Relaxed structures from a DFT study of HF adsorbed on bare α-MoO3(010)

They can include metastable forms and reference structures, such as a clean host or a free molecule. Learned potentials proposed many of the starting structures, and made any amorphous part.

A slab (FHMo18O54), relaxed in r2SCAN+rVV10 with the first 27 atoms held:
74
Lattice="11.0355 0 0 0 11.7096 0 0 0 23" pbc="T T F"
O 2.753 3.767 5
O 6.432 3.767 5
O 10.111 3.767 5
O 2.753 7.671 5
O 6.432 7.671 5
O 10.111 7.671 5
O 2.753 11.574 5
O 6.432 11.574 5
O 10.111 11.574 5
Mo 2.754 3.602 6.657
Mo 6.432 3.602 6.657
Mo 10.111 3.602 6.657
Mo 2.754 7.505 6.657
Mo 6.432 7.505 6.657
Mo 10.111 7.505 6.657
Mo 2.754 11.409 6.657
Mo 6.432 11.409 6.657
Mo 10.111 11.409 6.657
O 2.754 1.868 6.876
O 6.432 1.868 6.876
O 10.111 1.868 6.876
O 2.754 5.771 6.876
O 6.432 5.771 6.876
O 10.111 5.771 6.876
O 2.754 9.674 6.876
O 6.432 9.674 6.876
O 10.111 9.674 6.876
O 4.593 0 7.192
O 0.917 3.901 7.197
O 4.591 3.901 7.203
O 8.27 3.899 7.189
O 0.917 7.798 7.194
O 4.591 7.801 7.196
O 8.272 7.803 7.189
O 0.915 11.707 7.19
O 8.271 11.707 7.193
O 2.756 3.903 9.045
O 6.43 3.891 9.027
O 10.107 3.896 9.014
O 6.436 7.803 9.009
O 10.108 7.802 9.025
O 2.757 11.704 9.026
O 6.432 11.706 9.03
O 10.109 11.701 9.028
O 2.757 7.795 9.066
O 0.917 2.019 9.323
O 4.592 2.028 9.348
O 8.272 2.026 9.339
O 4.609 5.924 9.344
O 8.268 5.926 9.335
O 0.919 9.832 9.322
O 4.591 9.838 9.328
O 8.27 9.836 9.342
O 0.9 5.929 9.382
Mo 0.915 0.287 9.56
Mo 4.593 0.291 9.565
Mo 8.272 0.291 9.566
Mo 0.906 4.191 9.572
Mo 4.596 4.194 9.561
Mo 8.273 4.193 9.56
Mo 0.912 8.1 9.584
Mo 4.602 8.105 9.567
Mo 8.273 8.1 9.559
O 0.917 0.131 11.219
O 4.591 0.122 11.223
O 8.272 0.131 11.224
O 0.848 3.97 11.22
O 4.606 4.035 11.232
O 8.275 4.031 11.219
O 8.262 7.928 11.216
O 0.852 7.989 11.241
O 4.685 7.964 11.224
F 2.75 5.976 11.798
H 3.418 5.415 12.117

A slab (FHMo18O54), relaxed in r2SCAN+rVV10 with the first 27 atoms held:
74
Lattice="11.0355 0 0 0 11.7096 0 0 0 23" pbc="T T F"
O 2.753 3.767 5
O 6.432 3.767 5
O 10.111 3.767 5
O 2.753 7.671 5
O 6.432 7.671 5
O 10.111 7.671 5
O 2.753 11.574 5
O 6.432 11.574 5
O 10.111 11.574 5
Mo 2.754 3.602 6.657
Mo 6.432 3.602 6.657
Mo 10.111 3.602 6.657
Mo 2.754 7.505 6.657
Mo 6.432 7.505 6.657
Mo 10.111 7.505 6.657
Mo 2.754 11.409 6.657
Mo 6.432 11.409 6.657
Mo 10.111 11.409 6.657
O 2.754 1.868 6.876
O 6.432 1.868 6.876
O 10.111 1.868 6.876
O 2.754 5.771 6.876
O 6.432 5.771 6.876
O 10.111 5.771 6.876
O 2.754 9.674 6.876
O 6.432 9.674 6.876
O 10.111 9.674 6.876
O 0.915 3.897 7.195
O 4.593 3.899 7.192
O 8.272 3.902 7.19
O 0.912 7.804 7.196
O 4.594 7.804 7.185
O 8.275 7.805 7.197
O 0.914 11.707 7.21
O 4.59 11.707 7.192
O 8.273 11.702 7.188
O 6.428 -0.001 9.026
O 2.753 3.896 9.027
O 6.431 3.892 9.027
O 10.115 3.895 9.023
O 2.762 7.798 9.004
O 6.43 7.802 9.014
O 2.749 11.707 9.03
O 10.113 11.699 9.045
O 10.112 7.806 9.062
O 0.917 2.019 9.35
O 4.589 2.025 9.342
O 8.278 2.023 9.306
O 0.915 5.931 9.33
O 4.595 5.928 9.337
O 8.272 5.925 9.34
O 4.591 9.838 9.338
O 0.933 9.831 9.357
O 8.257 9.842 9.371
Mo 0.911 0.288 9.556
Mo 4.591 0.291 9.566
Mo 8.262 0.294 9.576
Mo 0.915 4.2 9.559
Mo 4.594 4.194 9.564
Mo 8.272 4.191 9.558
Mo 0.927 8.094 9.571
Mo 4.596 8.101 9.555
Mo 8.269 8.104 9.578
O 0.899 0.112 11.229
O 4.589 0.129 11.225
O 8.219 0.199 11.236
O 0.913 4.036 11.217
O 4.593 4.033 11.222
O 8.275 4.016 11.215
O 1.02 7.899 11.221
O 4.589 7.933 11.212
O 8.2 7.904 11.227
F 10.128 9.872 11.774
H 10.804 10.489 11.944
